Relaxed crystal structures

Sr2TmNbO6 (Imm2), relaxed in HSE06:
{"group": "Imm2", "cell": {"a": 5.836, "b": 8.249, "c": 5.885}, "sites": [["Sr", "4d", 0, 0.251, 0], ["Tm", "2a", 0, 0, 0.4717], ["Nb", "2b", 0, 0.5, 0.468], ["O", "4c", 0.2542, 0, 0.19], ["O", "4c", 0.2695, 0, 0.7141], ["O", "4d", 0, 0.2618, 0.4469]]}

LuNbO4 (C2/c), relaxed in HSE06:
{"group": "I2/a", "cell": {"a": 5.226, "b": 10.859, "c": 5.039, "beta": 94.31}, "sites": [["Lu", "4e", 0.25, 0.6213, 0], ["Nb", "4e", 0.25, 0.1427, 0], ["O", "8f", 0.0887, 0.4602, 0.2493], ["O", "8f", 0.9984, 0.7175, 0.2911]]}

Hf4Nb2O13 (Ima2), relaxed in HSE06:
{"group": "Ima2", "cell": {"a": 30.86, "b": 4.899, "c": 5.306}, "sites": [["Nb", "4a", 0, 0, 0], ["Hf", "8c", 0.0888, 0.9818, 0.6076], ["Hf", "8c", 0.1701, 0.9881, 0.0305], ["Nb", "4b", 0.25, 0.9894, 0.6161], ["O", "8c", 0.0303, 0.2722, 0.1801], ["O", "8c", 0.1109, 0.3187, 0.4321], ["O", "8c", 0.1854, 0.3633, 0.1717], ["O", "4b", 0.25, 0.3439, 0.4607], ["O", "8c", 0.0472, 0.7277, 0.3889], ["O", "8c", 0.1287, 0.7982, 0.3033], ["O", "8c", 0.212, 0.8042, 0.3313]]}

SrLu2O4 (Cmcm), relaxed in HSE06:
{"group": "Cmcm", "cell": {"a": 3.304, "b": 10.938, "c": 10.987}, "sites": [["Sr", "4c", 0, 0.3876, 0.25], ["Lu", "8f", 0, 0.1334, 0.0722], ["O", "4c", 0, 0.0501, 0.25], ["O", "8f", 0, 0.2361, 0.6075], ["O", "4b", 0, 0.5, 0]]}

Sr2Lu6O11 (Cmcm), relaxed in HSE06:
{"group": "Cmcm", "cell": {"a": 3.272, "b": 10.873, "c": 29.771}, "sites": [["Sr", "8f", 0, 0.7388, 0.0585], ["Lu", "4a", 0, 0, 0], ["Lu", "8f", 0, -0.0129, 0.1322], ["Lu", "8f", 0, 0.2509, 0.1859], ["Lu", "4c", 0, 0.5077, 0.25], ["O", "8f", 0, 0.3683, 0.0148], ["O", "8f", 0, 0.0748, 0.0716], ["O", "8f", 0, 0.3555, 0.1242], ["O", "8f", 0, 0.6135, 0.1688], ["O", "8f", 0, 0.8876, 0.2054], ["O", "4c", 0, 0.142, 0.25]]}

Sr3Lu8O15 (Cm), relaxed in HSE06:
{"group": "Cm", "cell": {"a": 10.868, "b": 3.282, "c": 20.49, "beta": 97.4}, "sites": [["Sr", "2a", 0.418, 0, 0.6284], ["Sr", "2a", 0.7135, 0, 0.9025], ["Sr", "2a", 0.5793, 0, 0.356], ["Lu", "2a", 0.2827, 0, 0.0761], ["Lu", "2a", 0.998, 0, 0.9946], ["Lu", "2a", 0.0583, 0, 0.1827], ["Lu", "2a", 0.8129, 0, 0.2595], ["Lu", "2a", 0.856, 0, 0.4526], ["Lu", "2a", 0.1413, 0, 0.5311], ["Lu", "2a", 0.1864, 0, 0.7241], ["Lu", "2a", 0.9393, 0, 0.802], ["O", "2a", 0.6439, 0, 0.0231], ["O", "2a", 0.9191, 0, 0.0946], ["O", "2a", 0.6847, 0, 0.1587], ["O", "2a", 0.4409, 0, 0.2251], ["O", "2a", 0.1849, 0, 0.2771], ["O", "2a", 0.9148, 0, 0.3558], ["O", "2a", 0.2197, 0, 0.4327], ["O", "2a", 0.4988, 0, 0.4909], ["O", "2a", 0.7774, 0, 0.5497], ["O", "2a", 0.0819, 0, 0.627], ["O", "2a", 0.813, 0, 0.7047], ["O", "2a", 0.5609, 0, 0.761], ["O", "2a", 0.3128, 0, 0.8221], ["O", "2a", 0.0469, 0, 0.8972], ["O", "2a", 0.3589, 0, 0.9815]]}

Sr2Lu6O11 (Fdd2), relaxed in HSE06:
{"group": "Fdd2", "cell": {"a": 10.856, "b": 59.189, "c": 3.281}, "sites": [["Sr", "16b", 0.8852, 0.0472, 0], ["Lu", "16b", 0.133, 0.0133, 0.4999], ["Lu", "16b", 0.1255, 0.0796, 0.5032], ["Lu", "16b", 0.8609, 0.1067, 0.5178], ["O", "8a", 0, 0, -0.0001], ["O", "16b", 0.2645, 0.0202, -0.0001], ["O", "16b", 0.0501, 0.0463, 0.5002], ["O", "16b", 0.7597, 0.0742, 0.5041], ["O", "16b", 0.9878, 0.0904, 0.9925], ["O", "16b", 0.729, 0.1141, 0.031]]}

Sr2Lu6O11 (C2/m), relaxed in r2SCAN:
{"group": "C2/m", "cell": {"a": 28.91, "b": 3.337, "c": 11.805, "beta": 111.57}, "sites": [["Sr", "4i", 0.1577, 0, 0.2655], ["Sr", "4i", 0.34, 0, 0.2317], ["Lu", "4i", 0.0917, 0, 0.4674], ["Lu", "4i", 0.0915, 0, 0.9683], ["Lu", "4i", 0.2783, 0, 0.4143], ["Lu", "4i", 0.2792, 0, 0.9174], ["Lu", "4i", 0.4598, 0, 0.8107], ["Lu", "4i", 0.4608, 0, 0.3056], ["O", "4i", 0.0167, 0, 0.3154], ["O", "4i", 0.0661, 0, 0.1224], ["O", "4i", 0.0932, 0, 0.7792], ["O", "4i", 0.1712, 0, 0.5968], ["O", "4i", 0.2047, 0, 0.939], ["O", "4i", 0.2443, 0, 0.2119], ["O", "4i", 0.2776, 0, 0.6008], ["O", "4i", 0.3565, 0, 0.9267], ["O", "4i", 0.3914, 0, 0.6455], ["O", "4i", 0.4297, 0, 0.4437], ["O", "4i", 0.4596, 0, 0.1109]]}

Sr2Lu6O11 (C2/m), relaxed in HSE06:
{"group": "C2/m", "cell": {"a": 28.992, "b": 3.346, "c": 11.841, "beta": 111.55}, "sites": [["Sr", "4i", 0.1575, 0, 0.2663], ["Sr", "4i", 0.3396, 0, 0.2307], ["Lu", "4i", 0.0919, 0, 0.4685], ["Lu", "4i", 0.0913, 0, 0.9694], ["Lu", "4i", 0.278, 0, 0.4135], ["Lu", "4i", 0.2792, 0, 0.9173], ["Lu", "4i", 0.4596, 0, 0.8094], ["Lu", "4i", 0.46, 0, 0.3039], ["O", "4i", 0.0166, 0, 0.3162], ["O", "4i", 0.0664, 0, 0.124], ["O", "4i", 0.0936, 0, 0.7808], ["O", "4i", 0.1715, 0, 0.5972], ["O", "4i", 0.2049, 0, 0.939], ["O", "4i", 0.2443, 0, 0.2115], ["O", "4i", 0.2778, 0, 0.6007], ["O", "4i", 0.3566, 0, 0.9266], ["O", "4i", 0.3915, 0, 0.6449], ["O", "4i", 0.4288, 0, 0.4417], ["O", "4i", 0.4597, 0, 0.1109]]}

Sr2Lu6O11 (Pm), relaxed in r2SCAN:
{"group": "Pm", "cell": {"a": 9.892, "b": 6.632, "c": 11.742, "beta": 90.76}, "sites": [["Sr", "1a", 0.7531, 0, 0.6561], ["Sr", "1b", 0.754, 0.5, 0.662], ["Sr", "1a", 0.2537, 0, 0.8604], ["Sr", "1b", 0.2555, 0.5, 0.8605], ["Sr", "2c", 0.2446, 0.2481, 0.3648], ["Lu", "2c", 0.7459, 0.2498, 0.1579], ["Lu", "1a", 0.4291, 0, 0.1212], ["Lu", "1b", 0.4273, 0.5, 0.1223], ["Lu", "1a", 0.9028, 0, 0.401], ["Lu", "1b", 0.9256, 0.5, 0.4006], ["Lu", "1a", 0.4283, 0, 0.6225], ["Lu", "1b", 0.4203, 0.5, 0.6197], ["Lu", "1a", 0.9239, 0, 0.8985], ["Lu", "1b", 0.9276, 0.5, 0.9002], ["Lu", "2c", 0.5801, 0.2504, 0.9002], ["Lu", "2c", 0.0784, 0.2493, 0.6207], ["Lu", "2c", 0.5826, 0.2431, 0.4018], ["Lu", "2c", 0.0745, 0.2485, 0.1262], ["O", "1a", 0.7335, 0, 0.2649], ["O", "1a", 0.6992, 0, 0.4645], ["O", "1b", 0.7202, 0.5, 0.315], ["O", "1a", 0.2146, 0, 0.1803], ["O", "1b", 0.2131, 0.5, 0.1813], ["O", "1a", 0.119, 0, 0.4912], ["O", "1b", 0.132, 0.5, 0.4916], ["O", "1a", 0.6382, 0, 0.0351], ["O", "1b", 0.6358, 0.5, 0.0406], ["O", "1a", 0.5188, 0, 0.7967], ["O", "1b", 0.5124, 0.5, 0.8003], ["O", "1a", 0.0175, 0, 0.7299], ["O", "1b", 0.0236, 0.5, 0.7329], ["O", "1a", 0.4226, 0, 0.4283], ["O", "1b", 0.4285, 0.5, 0.4297], ["O", "1a", 0.9166, 0, 0.0874], ["O", "1b", 0.911, 0.5, 0.0937], ["O", "2c", 0.7905, 0.2533, 0.8427], ["O", "2c", 0.2896, 0.2445, 0.6849], ["O", "2c", 0.8832, 0.2689, 0.5318], ["O", "2c", 0.3843, 0.2492, 0.9927], ["O", "2c", 0.508, 0.25, 0.22], ["O", "2c", 0.9792, 0.2479, 0.2913], ["O", "2c", 0.5679, 0.2633, 0.5941], ["O", "2c", 0.0752, 0.2503, 0.9404]]}

Sr2Lu6O11 (P1), relaxed in r2SCAN:
{"group": "P1", "cell": {"a": 19.997, "b": 3.327, "c": 11.715, "alpha": 90.46, "beta": 90.28, "gamma": 88.93}, "sites": [["Sr", "1a", 0.127, 0.25, 0.85], ["Sr", "1a", 0.1242, 0.7439, 0.3471], ["Sr", "1a", 0.6277, 0.2974, 0.8417], ["Sr", "1a", 0.6203, 0.8159, 0.3447], ["Sr", "1a", 0.8774, 0.2738, 0.6459], ["Sr", "1a", 0.8729, 0.7793, 0.1463], ["Lu", "1a", 0.3707, 0.1514, 0.6174], ["Lu", "1a", 0.3819, 1.006, 0.141], ["Lu", "1a", 0.2101, 0.2566, 0.1077], ["Lu", "1a", 0.4512, 0.4131, 0.3774], ["Lu", "1a", 0.21, 0.2187, 0.6125], ["Lu", "1a", 0.4637, 0.3263, 0.8684], ["Lu", "1a", 0.2898, 0.7349, 0.8834], ["Lu", "1a", 0.0383, 0.7532, 0.605], ["Lu", "1a", 0.2883, 0.6641, 0.384], ["Lu", "1a", 0.036, 0.7647, 0.1088], ["Lu", "1a", 0.7099, 0.2984, 0.1033], ["Lu", "1a", 0.9601, 0.2655, 0.387], ["Lu", "1a", 0.7147, 0.2862, 0.6059], ["Lu", "1a", 0.963, 0.2656, 0.8843], ["Lu", "1a", 0.7892, 0.7848, 0.887], ["Lu", "1a", 0.5404, 0.7816, 0.604], ["Lu", "1a", 0.7855, 0.7814, 0.382], ["Lu", "1a", 0.5378, 0.8287, 0.1009], ["O", "1a", 0.3644, 0.4986, 0.246], ["O", "1a", 0.357, 0.1445, 0.4337], ["O", "1a", 0.1038, 0.2589, 0.1626], ["O", "1a", 0.0601, 0.2501, 0.4756], ["O", "1a", 0.3125, 0.2257, 0.0146], ["O", "1a", 0.2538, 0.2304, 0.7848], ["O", "1a", 0.0076, 0.2594, 0.7125], ["O", "1a", 0.2118, 0.2088, 0.4276], ["O", "1a", 0.4606, 0.3528, 0.0611], ["O", "1a", 0.3947, 0.8246, 0.8088], ["O", "1a", 0.1436, 0.7292, 0.667], ["O", "1a", 0.4359, 0.665, 0.5594], ["O", "1a", 0.1908, 0.7495, 0.9763], ["O", "1a", 0.232, 0.7599, 0.2208], ["O", "1a", 0.4834, 0.9027, 0.2704], ["O", "1a", 0.2899, 0.6902, 0.5908], ["O", "1a", 0.0376, 0.7588, 0.9206], ["O", "1a", 0.6025, 0.3268, 0.1617], ["O", "1a", 0.8534, 0.2752, 0.3257], ["O", "1a", 0.5529, 0.3039, 0.4653], ["O", "1a", 0.8096, 0.2853, 0.0176], ["O", "1a", 0.7593, 0.2852, 0.7788], ["O", "1a", 0.5232, 0.2873, 0.7176], ["O", "1a", 0.7099, 0.2935, 0.418], ["O", "1a", 0.9607, 0.2694, 0.072], ["O", "1a", 0.8945, 0.7722, 0.8278], ["O", "1a", 0.6472, 0.7903, 0.6577], ["O", "1a", 0.9384, 0.7674, 0.5165], ["O", "1a", 0.6878, 0.7979, 0.9737], ["O", "1a", 0.7383, 0.7964, 0.2119], ["O", "1a", 0.9893, 0.7609, 0.2788], ["O", "1a", 0.789, 0.7796, 0.5697], ["O", "1a", 0.5369, 0.8177, 0.9174]]}

Sr2Lu6O11 (P1), relaxed in HSE06:
{"group": "P1", "cell": {"a": 20.064, "b": 3.338, "c": 11.741, "alpha": 90.38, "beta": 90.33, "gamma": 88.85}, "sites": [["Sr", "1a", 0.127, 0.25, 0.85], ["Sr", "1a", 0.124, 0.7454, 0.3465], ["Sr", "1a", 0.6279, 0.3008, 0.8404], ["Sr", "1a", 0.6203, 0.8236, 0.3438], ["Sr", "1a", 0.8776, 0.2755, 0.6433], ["Sr", "1a", 0.8727, 0.7814, 0.1439], ["Lu", "1a", 0.3708, 0.1452, 0.6142], ["Lu", "1a", 0.3824, 0.0174, 0.1403], ["Lu", "1a", 0.2091, 0.2533, 0.1074], ["Lu", "1a", 0.451, 0.4228, 0.3754], ["Lu", "1a", 0.21, 0.2189, 0.6125], ["Lu", "1a", 0.4643, 0.3334, 0.8665], ["Lu", "1a", 0.2893, 0.7338, 0.8832], ["Lu", "1a", 0.0381, 0.7539, 0.6034], ["Lu", "1a", 0.2877, 0.664, 0.3829], ["Lu", "1a", 0.0353, 0.7645, 0.1078], ["Lu", "1a", 0.7099, 0.3022, 0.1015], ["Lu", "1a", 0.9598, 0.2669, 0.3851], ["Lu", "1a", 0.7152, 0.2888, 0.6045], ["Lu", "1a", 0.9631, 0.2669, 0.882], ["Lu", "1a", 0.7892, 0.7873, 0.8851], ["Lu", "1a", 0.5408, 0.7824, 0.6028], ["Lu", "1a", 0.7852, 0.7839, 0.3797], ["Lu", "1a", 0.5378, 0.8344, 0.0994], ["O", "1a", 0.3641, 0.51, 0.2442], ["O", "1a", 0.3573, 0.1432, 0.431], ["O", "1a", 0.1029, 0.2581, 0.1615], ["O", "1a", 0.0598, 0.2513, 0.4736], ["O", "1a", 0.3114, 0.221, 0.0145], ["O", "1a", 0.2526, 0.2295, 0.7851], ["O", "1a", 0.0072, 0.2601, 0.7102], ["O", "1a", 0.2119, 0.2068, 0.4275], ["O", "1a", 0.4607, 0.3593, 0.0589], ["O", "1a", 0.3948, 0.8333, 0.8091], ["O", "1a", 0.1435, 0.7291, 0.6653], ["O", "1a", 0.4361, 0.6609, 0.5584], ["O", "1a", 0.1903, 0.7472, 0.9758], ["O", "1a", 0.2301, 0.7554, 0.2209], ["O", "1a", 0.4829, 0.9122, 0.2684], ["O", "1a", 0.2903, 0.6875, 0.5899], ["O", "1a", 0.0375, 0.7592, 0.9192], ["O", "1a", 0.6023, 0.3318, 0.1602], ["O", "1a", 0.8531, 0.2773, 0.3237], ["O", "1a", 0.5529, 0.3107, 0.4629], ["O", "1a", 0.8094, 0.2878, 0.0161], ["O", "1a", 0.7591, 0.2883, 0.7774], ["O", "1a", 0.5243, 0.2895, 0.7161], ["O", "1a", 0.7097, 0.2968, 0.4164], ["O", "1a", 0.9602, 0.2705, 0.0699], ["O", "1a", 0.8945, 0.7742, 0.8259], ["O", "1a", 0.6475, 0.7931, 0.6552], ["O", "1a", 0.9384, 0.7688, 0.515], ["O", "1a", 0.6879, 0.8017, 0.9717], ["O", "1a", 0.7382, 0.7996, 0.2098], ["O", "1a", 0.9885, 0.7624, 0.2772], ["O", "1a", 0.7892, 0.7819, 0.5677], ["O", "1a", 0.5373, 0.8233, 0.9161]]}
